Computed properties of Mg2LaTe3F (P-6m2)

The formula and the starting structure were drawn at random, so another structure may well be more stable.

We optimised the atoms and lattice with plane-wave PBEsol in VASP, keeping the symmetry. We then ran the hybrid PBE0@PBE (GPAW) and r2SCAN (GPAW) on the result. For comparison we relaxed it with the machine-learned potential PET-MAD-S 1.6.

Computing times, on virtual CPUs of a shared server
Method | k-points | One run
PBEsol (VASP) | 7×7×2 | not given
r2SCAN (GPAW) | 7×7×2 | 15 min on 2 CPUs
PBE0@PBE (GPAW) | 4×4×1 | 76 s on 2 CPUs
PET-MAD-S 1.6 | n/a | under 1 s on 1 CPU
One run is the wall time to compute the 7-atom cell from scratch, at fixed geometry with those k-points, plus any analysis of its bands, orbitals and charges, which differs between methods.

Spin-orbit coupling is left out of the properties listed below, though the crystal holds Te.

Property | Method and value
Band gap (eV) | PBEsol gives 1.39, PBE0@PBE gives 3.34, r2SCAN gives 1.86
Formation energy (eV/atom) | PBEsol gives −1.665, PET-MAD-S 1.6 gives −1.915
Volume per atom (Å³) | PBEsol gives 24.76, PET-MAD-S 1.6 gives 25.54
Mean static permittivity | PBEsol gives 19.5
Bulk modulus (GPa) | PBEsol gives 60, PET-MAD-S 1.6 gives 56
Harmonic-mean electron mass (m_e) | PBEsol gives 0.353, r2SCAN gives 0.452
Harmonic-mean hole mass (m_e) | PBEsol gives 0.42, r2SCAN gives 0.48
Mean electronic permittivity | PBEsol gives 8.72
Shear modulus (GPa) | PBEsol gives 31, PET-MAD-S 1.6 gives 30

In PBEsol the gap is direct; the valence edge is mainly Te p; the conduction edge is mainly La d and La f.

At 0 K, PBEsol finds no imaginary vibration at the zone centre.

The crystal is hexagonal (P-6m2). Its primitive cell in fractional coordinates:
a, b, c = 4.222, 4.222, 11.224 Å; α, β, γ = 90°, 90°, 120°
F 0 0 0.5
Mg 0 0 0.1514
Mg 0 0 0.8486
Te 0.6667 0.3333 0
Te 0.3333 0.6667 0.2966
Te 0.3333 0.6667 0.7034
La 0.6667 0.3333 0.5